Relaxed structures from a DFT study of interstitial H near the interface of Si3N4 on the polar faces of Al0.25Ga0.75N

They can include metastable forms and reference structures, such as a clean host or a free molecule. Learned potentials proposed many of the starting structures, and made any amorphous part.

A periodic cell (Al20Ga55H22N146Si50, charge -1), relaxed in r2SCAN:
293
Lattice="11.4786 0 0 -0.4415 11.4701 0 -0.3003 -0.2072 23.7841" pbc="T T T"
H 7.231 10.339 0.037
N 10.231 1.198 0.514
N 0.069 6.615 0.546
N 9.202 4.394 0.694
N 7.021 1.977 0.801
N 3.871 2.708 0.826
N 0.784 3.508 0.844
N 6.112 5.027 0.778
N 2.144 8.893 0.835
N 10.581 9.674 0.821
N 4.333 11.076 0.775
N 8.324 7.362 0.92
N 5.263 8.039 0.909
N 1.659 0.412 0.959
N 3.124 5.801 0.959
N 7.484 10.42 1.014
Ga 8.775 2.488 1.246
Ga 10.161 7.846 1.32
Al 9.267 10.964 1.31
Ga 6.554 0.278 1.432
Ga 3.389 0.892 1.419
Al 0.43 1.674 1.368
Ga 5.714 3.188 1.392
Ga 2.609 4.084 1.443
Ga 10.981 4.86 1.396
Ga 7.86 5.564 1.44
Al 4.786 6.267 1.447
Ga 1.81 7.043 1.369
Al 0.857 10.182 1.405
Ga 7.008 8.627 1.536
Ga 3.921 9.331 1.484
N 9.239 10.932 3.233
N 0.372 1.752 3.281
N 8.805 2.511 3.261
N 10.98 4.84 3.312
N 10.115 7.837 3.288
N 0.871 10.07 3.319
N 6.538 0.205 3.38
N 3.504 0.952 3.377
N 5.675 3.32 3.357
N 2.59 4.051 3.399
N 7.839 5.544 3.368
N 4.838 6.328 3.371
N 1.746 7.11 3.369
N 6.959 8.61 3.448
N 3.906 9.318 3.414
Ga 1.698 0.44 3.908
Ga 10.109 1.237 3.94
Ga 7.01 2.014 3.927
Ga 9.215 4.284 3.947
Al 3.053 5.826 3.911
Ga 10.557 9.644 3.922
Ga 3.915 2.751 3.979
Ga 0.819 3.516 3.962
Al 6.1 5.056 3.968
Ga -0.023 6.605 3.985
Ga 8.343 7.339 3.969
Al 5.226 8.077 4.005
Al 2.146 8.852 3.988
Ga 7.466 10.43 3.963
Ga 4.352 11.141 4.027
N 2.998 5.845 5.841
N 1.693 0.459 5.886
N 10.098 1.226 5.894
N 6.989 1.959 5.9
N 3.896 2.752 5.924
N 0.774 3.544 5.918
N 9.253 4.3 5.899
N 6.108 5.045 5.854
N -0.031 6.558 5.939
N 8.337 7.36 5.907
N 5.192 8.13 5.885
N 2.163 8.852 5.891
N 10.537 9.65 5.876
N 7.424 10.454 5.917
N 4.368 11.128 5.98
Al 6.548 0.213 6.521
Ga 8.763 2.5 6.508
Ga 5.67 3.261 6.525
Ga 2.568 4.054 6.513
Al 10.981 4.802 6.519
Ga 7.874 5.558 6.493
Ga 4.773 6.321 6.509
Al 1.719 7.095 6.486
Ga 10.112 7.874 6.528
Ga 6.976 8.642 6.498
Al 3.891 9.363 6.513
Ga 0.83 10.145 6.544
Ga 9.212 10.915 6.538
Ga 3.45 0.965 6.551
Ga 0.385 1.737 6.554
N 6.529 0.217 8.424
N 8.749 2.505 8.449
N 10.978 4.792 8.413
N 7.817 5.557 8.428
N 1.713 7.099 8.376
N 6.933 8.625 8.441
N 3.909 9.326 8.4
N 3.408 1.007 8.512
N 0.405 1.702 8.527
N 5.622 3.291 8.482
N 2.596 4.013 8.471
N 4.816 6.319 8.468
N 10.094 7.915 8.469
N 0.834 10.194 8.519
N 9.204 10.917 8.489
Ga 9.186 4.315 9.031
Al 6.096 5.04 9.047
Ga -0.055 6.604 9.023
Ga 8.303 7.362 9.016
Al 5.209 8.093 9.026
Ga 4.296 11.134 9.038
Ga 10.073 1.238 9.112
Ga 6.97 2.003 9.081
Al 3.885 2.766 9.082
Ga 0.828 3.522 9.129
Ga 3.009 5.818 9.084
Ga 2.141 8.86 9.11
Ga 7.42 10.406 9.074
Al 1.704 0.456 9.163
Ga 10.546 9.695 9.194
N 6.108 5.017 10.937
N -0.049 6.644 10.941
N 8.32 7.387 10.922
N 5.187 8.095 10.911
N 7.015 1.987 11.045
N 3.877 2.781 10.974
N 9.167 4.318 10.953
N 2.942 5.847 11.027
N 7.415 10.409 11.029
N 4.235 11.051 10.97
N 1.67 0.459 11.092
N 10.042 1.301 11.057
N 0.792 3.5 11.124
N 2.156 8.811 11.075
N 10.533 9.761 11.212
Ga 6.446 0.166 11.549
Ga 10.938 4.87 11.533
Ga 3.468 0.982 11.649
Al 8.756 2.586 11.587
Ga 5.645 3.245 11.613
Ga 7.836 5.632 11.597
Ga 4.758 6.282 11.562
Ga 10.071 7.905 11.612
Ga 6.959 8.6 11.569
Al 3.905 9.274 11.607
Al 0.328 1.712 11.651
Al 1.638 7.071 11.661
Ga 2.575 4.065 11.779
Ga 9.098 11.033 11.772
Ga 0.916 10.117 11.879
H 3.802 1.203 13.231
H 0.202 1.508 13.221
N 6.027 -0.032 13.351
N 8.88 2.957 13.392
N 6.942 8.288 13.45
N 10.748 5.198 13.452
N 8.037 5.79 13.512
N 4.965 6.119 13.459
N 1.34 7.141 13.515
N 9.955 7.823 13.502
N 2.904 4.279 13.649
N 4.008 8.69 13.552
N 5.506 3.149 13.662
N 8.937 0.004 13.817
N 1.503 9.822 13.814
H 6.476 3.348 13.928
H -0.067 4.529 13.883
Si 9.1 4.574 13.947
H 4.192 9.632 13.939
Si 8.357 7.438 14.035
Si -0.256 6.835 14.117
Si 5.458 7.625 14.058
Si 4.515 4.651 14.202
Si 5.413 1.308 14.306
H 0.386 2.643 14.297
Si 2.322 8.321 14.299
H 9.226 10.976 14.377
Si 6.85 11.209 14.47
Si 8.726 1.737 14.579
N 0.497 3.385 14.999
N 7.114 1.401 15.069
Si 2.129 3.883 15.116
Si 0.81 10.591 15.111
N 1.395 0.804 15.371
N 4.39 0.369 15.502
N 9.162 4.33 15.612
N 10.584 10.617 15.558
N 3.324 2.723 15.69
N 8.429 7.917 15.739
N 10.004 1.837 15.772
N 5.666 7.658 15.77
N 6.413 10.2 15.75
N 4.698 4.785 15.929
N -0.41 6.786 15.867
Si 10.564 3.448 16.039
N 2.713 7.947 15.963
Si 2.905 1.172 16.088
Si -0.214 0.786 16.156
H 9.007 5.118 16.227
N 1.933 5.209 16.26
Si 6.985 8.667 16.331
Si 4.899 10.76 16.532
Si 4.291 7.849 16.71
N 1.235 9.997 16.733
Si 4.558 3.269 16.826
Si 9.788 7.601 16.768
H 6.451 2.002 16.867
Si 0.484 5.73 17.002
Si 3.437 5.319 17.059
Si -0.409 10.189 17.174
N 4.105 9.464 17.329
Si 2.405 9.058 17.428
N 5.752 2.319 17.549
N 11.05 4.196 17.471
H 5.73 0.105 17.605
H 6.828 6.072 17.714
N 2.604 1.31 17.772
N 10.332 8.885 17.846
N -0.192 0.301 17.875
N 9.409 6.43 17.946
N 4.023 6.652 17.932
N 3.52 3.938 18.046
N 7.119 8.914 18.022
H 2.099 0.551 18.204
N 0.628 6.72 18.434
N 7.638 0.572 18.551
Si 7.95 5.988 18.667
H 8.791 1.983 18.764
Si 2.686 2.683 18.797
Si 10.092 3.853 18.948
Si 7.562 10.487 18.884
Si 6.208 1.285 19.025
N 9.743 2.205 19.114
N 8.385 4.434 19.23
Si 10.593 6.48 19.22
N 2.102 8.8 19.191
Si 10.402 0.652 19.364
Si 6.569 8.175 19.538
Si 10.252 9.244 19.583
N 9.168 10.571 19.563
Si 4.306 6.308 19.661
N 5.139 -0.041 19.82
N 1.301 2.989 19.821
Si 1.623 7.227 19.809
N 10.972 4.964 19.943
N 3.784 2.332 20.037
N 5.442 4.955 20.028
N 2.599 5.833 20.127
N 7.547 6.895 20.096
N 4.948 7.959 20.065
N 9.984 7.718 20.213
N 6.743 9.748 20.23
N 6.387 2.552 20.256
Si 7.128 4.08 20.321
N 2.243 0.294 20.355
Si 1.16 4.617 20.47
Si 1.821 10.04 20.451
Si 3.89 0.751 20.617
Si 4.896 3.411 20.591
N 0.1 9.827 20.566
Si 4.896 9.774 20.654
Si 1.209 1.559 20.928
N 11.088 0.886 21.084
H -0.279 10.648 21.056
Si 8.745 7.352 21.337
H 0.277 8.223 21.441
N 0.778 7.332 21.46
N 3.243 9.865 21.521
Si 7.351 10.062 21.82
N 8.447 0.249 22.072
N 7.375 4.351 22.061
N 0.815 4.797 22.19
N 9.589 5.998 22.231
N 8.28 8.702 22.238
N 4.148 0.938 22.322
N 4.533 3.673 22.271
N 5.614 10.134 22.305
H 7.637 0.798 22.381
Si 9.878 1.232 22.399
N 1.728 2.28 22.41
N 10.143 3.014 22.402
H 5.497 6.161 22.42
Si -0.121 6.211 22.5
Si 8.99 4.389 22.699
Si 5.786 4.763 22.803
Si 4.122 10.826 22.802
Si 3.479 2.408 22.877
Si 0.412 3.321 22.898
H 1.917 8.66 23.597
H 10.213 9.436 23.58
H 7.972 7.336 23.693
H 4.995 7.892 23.672

A periodic cell (Al20Ga55H22N146Si50, charge -1), relaxed in r2SCAN:
293
Lattice="11.4786 0 0 -0.4415 11.4701 0 -0.3003 -0.2072 23.7841" pbc="T T T"
H 7.284 10.351 0.006
N 10.188 1.207 0.481
N 0.036 6.638 0.542
N 9.171 4.413 0.681
N 6.987 1.991 0.791
N 3.829 2.726 0.832
N 0.742 3.527 0.841
N 6.083 5.038 0.767
N 2.12 8.907 0.832
N 10.556 9.689 0.813
N 4.301 11.09 0.772
N 8.298 7.38 0.909
N 5.237 8.051 0.9
N 1.63 0.426 0.952
N 3.095 5.814 0.955
N 7.464 10.435 0.998
Ga 8.741 2.506 1.232
Al 0.395 1.687 1.35
Ga 10.134 7.864 1.317
Al 9.243 10.977 1.304
Ga 6.529 0.285 1.411
Ga 3.359 0.903 1.423
Ga 5.683 3.201 1.389
Ga 2.571 4.102 1.447
Ga 10.946 4.882 1.392
Ga 7.831 5.581 1.432
Al 4.761 6.279 1.441
Ga 1.782 7.058 1.363
Al 0.833 10.195 1.401
Ga 6.983 8.645 1.521
Ga 3.897 9.342 1.481
N 9.223 10.945 3.227
N 0.351 1.763 3.269
N 8.786 2.524 3.25
N 10.96 4.854 3.308
N 10.097 7.851 3.284
N 0.855 10.082 3.316
N 6.522 0.214 3.365
N 3.487 0.963 3.376
N 5.657 3.331 3.353
N 2.57 4.064 3.4
N 7.82 5.557 3.361
N 4.821 6.339 3.366
N 1.73 7.122 3.367
N 6.942 8.623 3.437
N 3.892 9.329 3.411
Ga 1.68 0.453 3.905
Ga 10.091 1.25 3.935
Ga 6.993 2.022 3.919
Ga 9.197 4.296 3.942
Al 3.037 5.838 3.91
Ga 10.541 9.656 3.92
Ga 3.898 2.762 3.979
Ga 0.799 3.527 3.958
Al 6.083 5.066 3.965
Ga -0.038 6.618 3.982
Ga 8.326 7.353 3.964
Al 5.212 8.088 4.002
Al 2.133 8.864 3.986
Ga 7.45 10.442 3.957
Ga 4.339 11.152 4.023
N 2.994 5.852 5.841
N 1.689 0.468 5.883
N 10.091 1.235 5.889
N 6.982 1.967 5.895
N 3.89 2.759 5.924
N 0.77 3.553 5.915
N 9.247 4.309 5.896
N 6.102 5.052 5.852
N -0.035 6.567 5.936
N 8.33 7.369 5.904
N 5.187 8.139 5.884
N 2.16 8.861 5.89
N 10.531 9.66 5.874
N 7.417 10.464 5.913
N 4.364 11.138 5.978
Al 6.543 0.222 6.524
Ga 8.756 2.508 6.506
Ga 5.665 3.268 6.527
Ga 2.565 4.06 6.517
Al 10.978 4.81 6.516
Ga 7.868 5.567 6.491
Ga 4.769 6.329 6.51
Al 1.717 7.104 6.484
Ga 10.108 7.882 6.525
Ga 6.972 8.653 6.497
Al 3.889 9.375 6.516
Ga 0.827 10.153 6.541
Ga 9.205 10.924 6.536
Ga 3.448 0.972 6.555
Ga 0.38 1.746 6.55
N 6.532 0.226 8.429
N 8.753 2.511 8.448
N 10.988 4.798 8.411
N 7.821 5.562 8.427
N 1.723 7.104 8.374
N 6.94 8.635 8.442
N 3.918 9.338 8.406
N 3.417 1.01 8.518
N 0.412 1.708 8.521
N 5.626 3.295 8.486
N 2.607 4.015 8.479
N 4.823 6.324 8.47
N 10.102 7.919 8.467
N 0.841 10.198 8.513
N 9.206 10.922 8.488
Ga 9.196 4.321 9.026
Ga -0.042 6.61 9.021
Ga 8.31 7.368 9.011
Al 5.217 8.099 9.026
Ga 10.082 1.243 9.105
Ga 6.975 2.01 9.089
Al 3.894 2.765 9.101
Ga 0.837 3.524 9.13
Al 6.102 5.042 9.051
Ga 3.018 5.823 9.089
Ga 2.15 8.866 9.11
Ga 7.421 10.417 9.084
Ga 4.304 11.143 9.062
Al 1.712 0.46 9.161
Ga 10.555 9.702 9.187
N 9.192 4.322 10.947
N 6.123 5.012 10.945
N -0.019 6.649 10.941
N 8.338 7.39 10.917
N 5.205 8.096 10.91
N 10.061 1.303 11.047
N 3.899 2.772 10.999
N 2.962 5.85 11.034
N 7.421 10.422 11.045
N 4.257 11.059 10.999
N 1.678 0.459 11.078
N 7.035 1.998 11.059
N 0.813 3.5 11.128
N 2.177 8.816 11.075
N 10.552 9.763 11.203
Ga 10.965 4.875 11.53
Ga 6.455 0.186 11.588
Al 0.347 1.709 11.648
Al 8.784 2.589 11.578
Ga 5.662 3.241 11.641
Ga 7.858 5.629 11.585
Ga 4.779 6.285 11.566
Ga 10.096 7.907 11.597
Ga 6.977 8.603 11.565
Al 3.926 9.278 11.608
Ga 3.462 0.975 11.711
Al 1.665 7.08 11.674
Ga 2.599 4.064 11.783
Ga 9.123 11.034 11.76
Ga 0.939 10.126 11.873
H 0.226 1.489 13.221
H 3.648 1.122 13.281
N 6.08 0.059 13.415
N 8.952 2.952 13.381
N 6.976 8.281 13.445
N 10.795 5.21 13.452
N 8.075 5.774 13.495
N 4.995 6.126 13.463
N 1.39 7.168 13.539
N 9.991 7.822 13.482
N 4.062 8.712 13.549
N 5.563 3.165 13.739
N 2.938 4.285 13.653
N 9.015 0.007 13.798
N 1.568 9.847 13.807
H -0.02 4.538 13.877
Si 9.151 4.573 13.937
H 6.534 3.423 13.954
Si 8.397 7.422 14.006
H 4.259 9.643 13.954
Si -0.215 6.853 14.12
Si 5.488 7.631 14.062
Si 4.532 4.679 14.227
H 0.422 2.633 14.294
Si 2.384 8.359 14.309
H 9.306 10.976 14.355
Si 5.609 1.373 14.475
Si 6.943 11.211 14.475
Si 8.842 1.735 14.571
N 0.532 3.381 14.989
N 7.264 1.409 15.147
Si 2.151 3.895 15.113
Si 0.896 10.609 15.115
N 1.521 0.811 15.385
N 10.671 10.646 15.54
N 9.2 4.318 15.601
N 3.36 2.748 15.705
N 8.473 7.873 15.697
N 6.556 10.193 15.749
N 4.657 0.477 15.779
N 10.092 1.832 15.776
N 5.701 7.663 15.773
N -0.396 6.805 15.865
Si 10.61 3.455 16.038
N 4.663 4.867 15.959
N 2.813 8.068 15.98
Si -0.105 0.803 16.152
Si 3.02 1.187 16.151
H 9.002 5.09 16.225
N 1.904 5.25 16.218
Si 7.056 8.629 16.288
Si 9.793 7.593 16.762
Si 4.365 7.915 16.756
N 1.294 10.023 16.751
Si 5.274 10.866 16.792
H 6.416 2.106 16.945
Si 4.515 3.37 16.852
Si 0.472 5.757 17.006
Si 3.367 5.404 17.061
Si -0.357 10.194 17.163
N 4.255 9.566 17.398
N 11.07 4.204 17.476
H 7.039 5.697 17.471
Si 2.512 9.155 17.463
N 5.675 2.389 17.591
N 2.588 1.358 17.797
N 10.306 8.92 17.806
N -0.141 0.311 17.872
N 9.411 6.432 17.947
N 6.859 0.137 18.039
N 3.862 6.739 17.959
N 7.199 8.855 17.962
N 3.449 4.012 18.054
H 2.045 0.611 18.203
N 0.607 6.753 18.436
H 5.993 6.958 18.391
H 8.733 2.143 18.601
Si 7.921 5.946 18.619
Si 2.653 2.735 18.807
Si 7.374 10.363 18.764
Si 10.078 3.881 18.937
Si 5.914 1.28 19.017
N 9.668 2.198 18.995
N 8.395 4.409 19.246
Si 10.568 6.521 19.228
N 2.09 8.861 19.198
Si 10.37 0.675 19.295
Si 6.421 7.988 19.392
N 8.983 10.681 19.403
Si 10.108 9.301 19.512
Si 4.271 6.324 19.672
N 4.98 -0.054 19.816
N 1.281 3.027 19.837
Si 1.609 7.266 19.792
N 10.95 4.99 19.939
N 3.795 2.317 19.995
N 5.415 4.915 20.007
N 7.521 6.838 20.089
N 6.611 9.686 20.149
N 6.394 2.494 20.233
N 2.552 5.851 20.151
N 9.914 7.776 20.181
N 4.838 7.938 20.198
Si 7.112 4.065 20.3
N 2.141 0.327 20.37
Si 1.139 4.667 20.479
N -0.028 9.894 20.472
Si 1.717 10.07 20.45
Si 4.889 3.388 20.604
Si 3.778 0.747 20.653
Si 4.801 9.688 20.668
Si 1.128 1.599 20.921
N 10.994 0.934 21.019
H -0.39 10.7 20.995
Si 8.676 7.364 21.294
N 0.708 7.374 21.427
H 0.163 8.236 21.381
N 3.13 9.895 21.547
Si 7.251 10.048 21.733
N 8.369 0.258 22.009
N 7.339 4.327 22.048
N 0.773 4.832 22.198
N 9.547 6.026 22.218
N 8.21 8.727 22.189
H 7.559 0.793 22.343
N 4.077 0.955 22.336
N 4.504 3.662 22.268
N 5.537 10.149 22.272
Si 9.797 1.25 22.362
N 1.666 2.301 22.408
N 10.099 3.034 22.383
H 5.467 6.157 22.395
Si -0.17 6.245 22.492
Si 8.954 4.412 22.682
Si 5.76 4.765 22.791
Si 4.054 10.833 22.796
Si 3.424 2.425 22.89
Si 0.362 3.352 22.897
H 1.896 8.681 23.593
H 10.191 9.454 23.573
H 7.949 7.345 23.679
H 4.965 7.904 23.662

A periodic cell (Al20Ga55H22N146Si50, charge +1), relaxed in r2SCAN:
293
Lattice="11.4786 0 0 -0.4415 11.4701 0 -0.3003 -0.2072 23.7841" pbc="T T T"
H 7.305 10.298 0.034
N 10.196 1.181 0.469
N 0.053 6.619 0.537
N 9.184 4.395 0.676
N 6.998 1.963 0.763
N 3.84 2.692 0.81
N 0.758 3.503 0.834
N 6.111 5.017 0.785
N 2.135 8.888 0.836
N 10.57 9.669 0.818
N 4.299 11.09 0.764
N 1.639 0.404 0.926
N 3.115 5.793 0.927
N 8.315 7.362 0.918
N 5.253 8.03 0.927
N 7.484 10.411 1.019
Ga 8.744 2.488 1.249
Ga 10.152 7.847 1.336
Al 9.261 10.954 1.327
Ga 6.551 0.268 1.435
Ga 3.353 0.891 1.443
Al 0.409 1.663 1.354
Ga 5.696 3.171 1.395
Ga 2.592 4.085 1.446
Ga 10.963 4.857 1.399
Ga 1.806 7.035 1.376
Al 0.847 10.178 1.413
Ga 7.855 5.564 1.457
Al 4.772 6.255 1.461
Ga 3.91 9.329 1.491
Ga 6.999 8.621 1.555
N 8.796 2.507 3.249
N 9.238 10.931 3.237
N 0.365 1.745 3.265
N 5.669 3.311 3.349
N 10.974 4.837 3.307
N 10.112 7.835 3.29
N 0.869 10.071 3.32
N 6.534 0.2 3.371
N 3.494 0.95 3.381
N 2.585 4.049 3.393
N 7.836 5.54 3.373
N 4.83 6.32 3.375
N 1.746 7.104 3.366
N 3.905 9.318 3.413
N 6.957 8.605 3.457
Ga 1.689 0.438 3.926
Ga 10.105 1.236 3.945
Ga 7.004 2.008 3.937
Al 3.048 5.82 3.929
Ga 10.557 9.642 3.934
Ga 3.909 2.748 3.988
Ga 0.814 3.509 3.963
Ga 9.212 4.279 3.954
Al 6.095 5.048 3.974
Ga -0.024 6.601 3.991
Ga 8.343 7.336 3.983
Al 5.222 8.072 4.014
Al 2.145 8.85 3.994
Ga 7.464 10.428 3.974
Ga 4.348 11.139 4.035
N 3.003 5.84 5.85
N 1.699 0.458 5.893
N 10.104 1.226 5.894
N 6.994 1.956 5.902
N 3.901 2.749 5.928
N 0.782 3.541 5.917
N 9.26 4.296 5.901
N 6.113 5.04 5.857
N -0.024 6.556 5.939
N 8.344 7.358 5.915
N 5.196 8.128 5.892
N 2.17 8.85 5.894
N 10.544 9.649 5.883
N 7.429 10.454 5.922
N 4.375 11.128 5.984
Al 6.553 0.211 6.532
Ga 8.768 2.497 6.515
Ga 5.675 3.257 6.534
Ga 2.575 4.049 6.523
Al 10.99 4.8 6.522
Ga 7.881 5.555 6.497
Ga 4.78 6.318 6.516
Al 1.727 7.094 6.492
Ga 10.121 7.871 6.534
Ga 6.983 8.641 6.503
Al 3.898 9.364 6.523
Ga 9.219 10.914 6.543
Ga 3.459 0.964 6.563
Ga 0.391 1.736 6.56
Ga 0.839 10.143 6.553
N 6.542 0.218 8.435
N 10.998 4.793 8.418
N 7.833 5.556 8.431
N 1.73 7.101 8.381
N 6.95 8.627 8.446
N 3.925 9.333 8.413
N 3.427 1.006 8.526
N 0.424 1.702 8.532
N 8.763 2.504 8.456
N 5.636 3.286 8.491
N 2.615 4.009 8.484
N 4.832 6.319 8.474
N 10.113 7.913 8.474
N 0.853 10.197 8.527
N 9.219 10.917 8.494
Ga 9.205 4.315 9.027
Al 6.112 5.037 9.044
Ga -0.034 6.606 9.028
Ga 8.32 7.363 9.013
Al 5.227 8.095 9.024
Ga 10.094 1.238 9.11
Ga 6.986 2.001 9.09
Al 3.904 2.761 9.099
Ga 0.845 3.52 9.131
Ga 3.024 5.819 9.084
Ga 2.158 8.861 9.113
Ga 7.434 10.409 9.078
Ga 4.314 11.138 9.059
Al 1.725 0.459 9.172
Ga 10.565 9.695 9.188
N 6.131 5.012 10.938
N 8.346 7.389 10.923
N 5.213 8.1 10.912
N 3.907 2.775 11.003
N 9.196 4.32 10.951
N 2.965 5.851 11.032
N -0.014 6.651 10.952
N 7.437 10.415 11.04
N 4.265 11.058 11.002
N 1.702 0.466 11.11
N 10.075 1.301 11.055
N 7.042 1.986 11.065
N 0.817 3.501 11.131
N 2.181 8.815 11.085
N 10.565 9.762 11.21
Ga 10.968 4.875 11.522
Ga 4.785 6.285 11.539
Ga 6.472 0.169 11.576
Al 8.791 2.585 11.574
Ga 5.677 3.244 11.623
Ga 7.862 5.628 11.575
Ga 10.1 7.909 11.6
Ga 6.985 8.604 11.559
Al 3.93 9.277 11.601
Ga 3.495 0.982 11.697
Al 0.355 1.716 11.659
Al 1.673 7.079 11.676
Ga 9.136 11.031 11.748
Ga 2.599 4.068 11.768
Ga 0.946 10.126 11.868
H 0.235 1.511 13.238
H 3.844 1.173 13.302
N 6.08 -0.016 13.405
N 8.947 2.953 13.382
N 4.997 6.132 13.437
N 10.79 5.214 13.451
N 8.067 5.78 13.494
N 9.986 7.83 13.497
N 6.973 8.295 13.452
N 2.935 4.289 13.644
N 1.393 7.169 13.553
N 4.052 8.709 13.558
N 5.565 3.168 13.714
N 9.014 0.005 13.798
N 1.575 9.854 13.831
H 6.535 3.413 13.946
H -0.021 4.545 13.866
Si 9.143 4.575 13.926
H 4.261 9.648 13.938
Si 8.387 7.423 13.999
Si 5.479 7.634 14.036
Si -0.219 6.853 14.11
Si 4.538 4.681 14.182
H 0.432 2.651 14.286
Si 2.382 8.363 14.312
H 9.31 10.976 14.347
Si 5.551 1.341 14.386
Si 6.945 11.191 14.465
Si 8.822 1.727 14.554
N 0.54 3.388 14.998
N 7.229 1.391 15.108
Si 2.158 3.909 15.104
Si 0.883 10.616 15.123
N 1.506 0.815 15.417
N 10.655 10.65 15.54
N 9.191 4.327 15.595
N 3.365 2.755 15.698
N 8.451 7.864 15.715
N 4.641 0.479 15.77
N 10.068 1.838 15.778
N 5.674 7.669 15.757
N 6.577 10.181 15.773
N 4.678 4.885 15.91
N -0.392 6.8 15.865
Si 10.602 3.459 16.015
N 2.817 8.067 16.016
Si -0.132 0.808 16.154
Si 3.01 1.203 16.158
H 9.039 5.123 16.199
N 1.929 5.259 16.242
Si 7.024 8.596 16.286
H 6.482 2.171 16.732
Si 9.794 7.587 16.738
Si 5.264 10.882 16.73
Si 4.548 3.393 16.789
Si 4.373 7.942 16.767
N 1.26 10.022 16.77
Si 3.426 5.421 17.027
Si 0.476 5.747 16.997
Si -0.393 10.193 17.158
N 5.813 2.494 17.448
Si 2.489 9.158 17.444
N 4.239 9.607 17.43
N 11.056 4.203 17.463
H 6.8 6.046 17.671
N 2.593 1.395 17.812
N 10.265 8.915 17.796
N -0.189 0.296 17.884
N 9.392 6.431 17.926
N 6.881 0.142 17.993
N 3.513 4.026 18.039
N 4.05 6.705 17.965
N 7.024 8.766 18.018
H 2.01 0.667 18.199
H 8.802 2.115 18.367
N 0.592 6.739 18.437
Si 7.928 5.971 18.616
Si 6.028 1.439 18.838
Si 2.627 2.792 18.792
Si 7.293 10.353 18.772
Si 10.054 3.863 18.904
N 9.608 2.183 18.986
H 4.371 10.887 19.021
N 8.343 4.415 19.172
Si 10.553 6.5 19.213
N 2.123 8.814 19.187
Si 10.315 0.66 19.296
N 8.907 10.636 19.408
N 4.905 0.292 19.523
Si 10.081 9.278 19.498
Si 6.485 8.072 19.552
Si 4.235 6.152 19.656
N 1.185 3 19.776
Si 1.594 7.23 19.788
N 10.895 4.972 19.93
N 5.422 4.89 20.017
N 3.627 2.465 20.128
N 2.533 5.801 20.115
N 7.506 6.838 20.078
N 6.366 2.508 20.168
N 4.899 7.731 20.211
N 9.903 7.752 20.172
N 6.475 9.716 20.203
Si 7.104 4.067 20.284
N 2.154 0.287 20.374
N -0.031 9.876 20.425
Si 1.712 10.037 20.398
Si 1.069 4.616 20.467
Si 3.751 0.849 20.589
Si 4.881 3.384 20.632
Si 1.103 1.577 20.893
N 10.964 0.9 21.001
Si 4.772 9.25 21.003
H -0.385 10.685 20.954
Si 8.7 7.34 21.313
N 0.716 7.35 21.413
H 0.168 8.209 21.367
N 3.19 9.829 21.5
Si 7.258 10.068 21.77
N 8.328 0.255 22.032
N 7.36 4.304 22.023
N 8.195 8.722 22.135
N 0.759 4.803 22.18
N 9.548 6.015 22.217
N 4.13 0.93 22.261
N 4.562 3.632 22.301
H 7.545 0.79 22.433
Si 9.792 1.23 22.39
N 1.669 2.273 22.375
N 10.107 3.009 22.373
H 5.508 6.125 22.406
N 5.536 10 22.391
Si -0.159 6.226 22.51
Si 8.967 4.384 22.687
Si 5.797 4.737 22.825
Si 4.073 10.845 22.811
Si 3.439 2.404 22.873
Si 0.371 3.321 22.899
H 1.894 8.652 23.599
H 10.225 9.446 23.578
H 7.954 7.299 23.691
H 4.999 7.868 23.693
